Relaxed structures from a DFT study of AlI3 adsorbed on Al-terminated Al3Ti(110)

They can include metastable forms and reference structures, such as a clean host or a free molecule. Learned potentials proposed many of the starting structures, and made any amorphous part.

A slab (Al67I3Ti18), relaxed in rev-vdW-DF2 with the first 48 atoms held:
88
Lattice="10.842 0 0 -2.7105 12.9145 0 0 0 25" pbc="T T F"
Al 1.355 2.152 6
Al 4.066 2.152 6
Al 6.776 2.152 6
Al 9.487 2.152 6
Al -1.355 6.457 6
Al 1.355 6.457 6
Al 4.066 6.457 6
Al 6.776 6.457 6
Al -1.355 10.762 6
Al 1.355 10.762 6
Al 4.066 10.762 6
Al 6.776 10.762 6
Al 0 0 7.355
Ti 2.711 0 7.355
Al 5.421 0 7.355
Ti 8.132 0 7.355
Ti 0 4.305 7.355
Al 2.71 4.305 7.355
Ti 5.421 4.305 7.355
Al 8.132 4.305 7.355
Al 0 8.61 7.355
Ti 2.711 8.61 7.355
Al 5.421 8.61 7.355
Ti 8.131 8.61 7.355
Al 1.355 2.152 8.71
Al 4.066 2.152 8.71
Al 6.776 2.152 8.71
Al 9.487 2.152 8.71
Al -1.355 6.457 8.71
Al 1.355 6.457 8.71
Al 4.066 6.457 8.71
Al 6.776 6.457 8.71
Al -1.355 10.762 8.71
Al 1.355 10.762 8.71
Al 4.066 10.762 8.71
Al 6.776 10.762 8.71
Ti 0 0 10.066
Al 2.711 0 10.066
Ti 5.421 0 10.066
Al 8.132 0 10.066
Al 0 4.305 10.066
Ti 2.71 4.305 10.066
Al 5.421 4.305 10.066
Ti 8.132 4.305 10.066
Ti 0 8.61 10.066
Al 2.711 8.61 10.066
Ti 5.421 8.61 10.066
Al 8.131 8.61 10.066
Al 4.067 2.15 11.381
Al 6.773 2.148 11.407
Al 1.36 2.155 11.412
Al 9.489 2.152 11.399
Al 6.778 6.446 11.401
Al 1.353 6.457 11.384
Al 4.066 6.451 11.403
Al 9.487 6.453 11.379
Al -1.354 10.765 11.411
Al 1.358 10.768 11.411
Al 4.067 10.762 11.413
Al 6.779 10.761 11.41
Ti 2.712 0.009 12.779
Ti 8.146 0.002 12.772
Ti -0.003 4.311 12.766
Ti 5.42 4.301 12.808
Ti 2.705 8.611 12.78
Ti 8.14 8.608 12.764
Al 2.697 4.342 12.919
Al 0.008 -0.001 12.97
Al 5.427 0.025 12.958
Al 8.135 4.314 12.952
Al 0.002 8.643 12.969
Al 5.419 8.605 13.012
Al 4.027 2.158 14.016
Al 9.51 2.156 14.047
Al -1.333 6.462 14.028
Al 1.33 6.461 14.033
Al 6.814 2.102 14.125
Al 1.35 2.17 14.066
Al 4.017 6.479 14.115
Al 6.805 6.501 14.108
Al -1.356 10.767 14.068
Al 1.366 10.772 14.069
Al 4.069 10.777 14.071
Al 6.78 10.765 14.065
Al 5.474 4.341 15.46
I 7.409 5.94 16.793
I 6.029 2.054 16.898
I 3.502 5.538 16.877

A slab (Al67I3Ti18), relaxed in rev-vdW-DF2 with the first 48 atoms held:
88
Lattice="10.842 0 0 -2.7105 12.9145 0 0 0 25" pbc="T T F"
Al 1.355 2.152 6
Al 4.066 2.152 6
Al 6.776 2.152 6
Al 9.487 2.152 6
Al -1.355 6.457 6
Al 1.355 6.457 6
Al 4.066 6.457 6
Al 6.776 6.457 6
Al -1.355 10.762 6
Al 1.355 10.762 6
Al 4.066 10.762 6
Al 6.776 10.762 6
Al 0 0 7.355
Ti 2.711 0 7.355
Al 5.421 0 7.355
Ti 8.132 0 7.355
Ti 0 4.305 7.355
Al 2.71 4.305 7.355
Ti 5.421 4.305 7.355
Al 8.132 4.305 7.355
Al 0 8.61 7.355
Ti 2.711 8.61 7.355
Al 5.421 8.61 7.355
Ti 8.131 8.61 7.355
Al 1.355 2.152 8.71
Al 4.066 2.152 8.71
Al 6.776 2.152 8.71
Al 9.487 2.152 8.71
Al -1.355 6.457 8.71
Al 1.355 6.457 8.71
Al 4.066 6.457 8.71
Al 6.776 6.457 8.71
Al -1.355 10.762 8.71
Al 1.355 10.762 8.71
Al 4.066 10.762 8.71
Al 6.776 10.762 8.71
Ti 0 0 10.066
Al 2.711 0 10.066
Ti 5.421 0 10.066
Al 8.132 0 10.066
Al 0 4.305 10.066
Ti 2.71 4.305 10.066
Al 5.421 4.305 10.066
Ti 8.132 4.305 10.066
Ti 0 8.61 10.066
Al 2.711 8.61 10.066
Ti 5.421 8.61 10.066
Al 8.131 8.61 10.066
Al 4.068 2.148 11.409
Al 1.354 2.152 11.402
Al 6.776 2.151 11.378
Al 9.483 2.154 11.409
Al 4.065 6.446 11.399
Al -1.353 6.456 11.386
Al 1.355 6.452 11.377
Al 6.776 6.452 11.404
Al -1.359 10.764 11.412
Al 1.354 10.767 11.41
Al 4.065 10.764 11.411
Al 6.776 10.761 11.411
Ti 2.697 0.005 12.772
Ti 8.131 0.006 12.78
Ti 0.002 4.309 12.766
Ti 5.423 4.302 12.808
Ti 2.703 8.614 12.766
Ti 8.138 8.604 12.777
Al 8.146 4.345 12.918
Al 5.415 0.026 12.96
Al 2.707 4.312 12.952
Al 0.001 8.645 12.972
Al 5.422 8.602 13.009
Al 8.123 12.912 12.968
Al 6.812 2.16 14.013
Al -1.328 6.464 14.035
Al 1.334 6.461 14.027
Al 4.026 2.102 14.127
Al 1.333 2.156 14.05
Al 9.492 2.169 14.063
Al 4.037 6.5 14.106
Al 6.826 6.48 14.116
Al -1.361 10.768 14.069
Al 1.357 10.778 14.068
Al 4.058 10.768 14.068
Al 6.774 10.765 14.067
Al 5.366 4.341 15.458
I 3.427 5.948 16.79
I 4.818 2.059 16.901
I 7.336 5.541 16.879

A slab (Al67I3Ti18), relaxed in rev-vdW-DF2 with the first 48 atoms held:
88
Lattice="10.842 0 0 -2.7105 12.9145 0 0 0 25" pbc="T T F"
Al 1.355 2.152 6
Al 4.066 2.152 6
Al 6.776 2.152 6
Al 9.487 2.152 6
Al -1.355 6.457 6
Al 1.355 6.457 6
Al 4.066 6.457 6
Al 6.776 6.457 6
Al -1.355 10.762 6
Al 1.355 10.762 6
Al 4.066 10.762 6
Al 6.776 10.762 6
Al 0 0 7.355
Ti 2.711 0 7.355
Al 5.421 0 7.355
Ti 8.132 0 7.355
Ti 0 4.305 7.355
Al 2.71 4.305 7.355
Ti 5.421 4.305 7.355
Al 8.132 4.305 7.355
Al 0 8.61 7.355
Ti 2.711 8.61 7.355
Al 5.421 8.61 7.355
Ti 8.131 8.61 7.355
Al 1.355 2.152 8.71
Al 4.066 2.152 8.71
Al 6.776 2.152 8.71
Al 9.487 2.152 8.71
Al -1.355 6.457 8.71
Al 1.355 6.457 8.71
Al 4.066 6.457 8.71
Al 6.776 6.457 8.71
Al -1.355 10.762 8.71
Al 1.355 10.762 8.71
Al 4.066 10.762 8.71
Al 6.776 10.762 8.71
Ti 0 0 10.066
Al 2.711 0 10.066
Ti 5.421 0 10.066
Al 8.132 0 10.066
Al 0 4.305 10.066
Ti 2.71 4.305 10.066
Al 5.421 4.305 10.066
Ti 8.132 4.305 10.066
Ti 0 8.61 10.066
Al 2.711 8.61 10.066
Ti 5.421 8.61 10.066
Al 8.131 8.61 10.066
Al 4.066 2.15 11.393
Al 1.356 2.157 11.398
Al 6.773 2.151 11.409
Al 9.482 2.153 11.39
Al 1.358 6.456 11.414
Al 4.065 6.455 11.41
Al 6.777 6.459 11.407
Al 9.484 6.459 11.407
Al -1.357 10.775 11.384
Al 1.352 10.759 11.403
Al 4.071 10.763 11.387
Al 6.782 10.77 11.394
Ti 2.717 0.008 12.793
Ti 8.125 0.003 12.767
Ti -0.014 4.301 12.777
Ti 5.418 4.305 12.78
Ti 2.725 8.606 12.772
Ti 8.135 8.602 12.754
Al 10.83 0.005 12.916
Al 2.724 12.881 12.928
Al 2.7 4.298 12.974
Al 8.122 4.315 12.968
Al 0.006 8.611 12.999
Al 5.438 8.596 12.977
Al 4.11 2.189 14.017
Al 9.451 2.153 14.034
Al 4.089 10.759 14.025
Al 6.778 2.143 14.062
Al 1.3 2.212 14.113
Al -1.352 6.453 14.064
Al 1.356 6.456 14.074
Al 4.059 6.46 14.066
Al 6.782 6.456 14.066
Al 1.428 10.705 14.111
Al -1.32 10.776 14.059
Al 6.742 10.788 14.095
Al 2.825 0.06 15.373
I 8.157 10.627 16.499
I 1.56 1.798 16.977
I 1.551 11.466 17.008

A slab (Al67I3Ti18), relaxed in rev-vdW-DF2 with the first 48 atoms held:
88
Lattice="10.842 0 0 -2.7105 12.9145 0 0 0 25" pbc="T T F"
Al 1.355 2.152 6
Al 4.066 2.152 6
Al 6.776 2.152 6
Al 9.487 2.152 6
Al -1.355 6.457 6
Al 1.355 6.457 6
Al 4.066 6.457 6
Al 6.776 6.457 6
Al -1.355 10.762 6
Al 1.355 10.762 6
Al 4.066 10.762 6
Al 6.776 10.762 6
Al 0 0 7.355
Ti 2.711 0 7.355
Al 5.421 0 7.355
Ti 8.132 0 7.355
Ti 0 4.305 7.355
Al 2.71 4.305 7.355
Ti 5.421 4.305 7.355
Al 8.132 4.305 7.355
Al 0 8.61 7.355
Ti 2.711 8.61 7.355
Al 5.421 8.61 7.355
Ti 8.131 8.61 7.355
Al 1.355 2.152 8.71
Al 4.066 2.152 8.71
Al 6.776 2.152 8.71
Al 9.487 2.152 8.71
Al -1.355 6.457 8.71
Al 1.355 6.457 8.71
Al 4.066 6.457 8.71
Al 6.776 6.457 8.71
Al -1.355 10.762 8.71
Al 1.355 10.762 8.71
Al 4.066 10.762 8.71
Al 6.776 10.762 8.71
Ti 0 0 10.066
Al 2.711 0 10.066
Ti 5.421 0 10.066
Al 8.132 0 10.066
Al 0 4.305 10.066
Ti 2.71 4.305 10.066
Al 5.421 4.305 10.066
Ti 8.132 4.305 10.066
Ti 0 8.61 10.066
Al 2.711 8.61 10.066
Ti 5.421 8.61 10.066
Al 8.131 8.61 10.066
Al 1.358 2.151 11.41
Al 4.067 2.155 11.411
Al 6.779 2.158 11.411
Al 9.488 2.153 11.413
Al 1.358 6.457 11.399
Al 4.07 6.46 11.412
Al 6.777 6.455 11.381
Al 9.484 6.453 11.406
Al -1.355 10.751 11.401
Al 1.355 10.757 11.378
Al 4.063 10.762 11.385
Al 6.776 10.757 11.403
Ti 8.126 0.001 12.78
Ti 0.014 4.308 12.772
Ti 5.422 4.313 12.779
Ti 2.708 8.615 12.766
Ti 8.13 8.606 12.807
Ti 0.009 12.913 12.764
Al 0.004 8.62 12.95
Al 5.407 8.647 12.92
Al 5.422 0.033 12.97
Al 2.718 4.304 12.97
Al 8.138 4.329 12.959
Al 8.129 12.91 13.011
Al 1.378 6.461 14.047
Al 6.738 6.463 14.015
Al 1.378 10.766 14.028
Al 4.041 10.767 14.033
Al 1.36 2.155 14.065
Al 4.064 2.157 14.068
Al 6.786 2.162 14.069
Al 9.49 2.167 14.071
Al -1.317 6.407 14.125
Al 4.061 6.474 14.066
Al -1.327 10.809 14.107
Al 6.728 10.782 14.115
Al 8.194 8.645 15.458
I -0.714 10.261 16.79
I 8.765 6.369 16.902
I 6.22 9.838 16.878
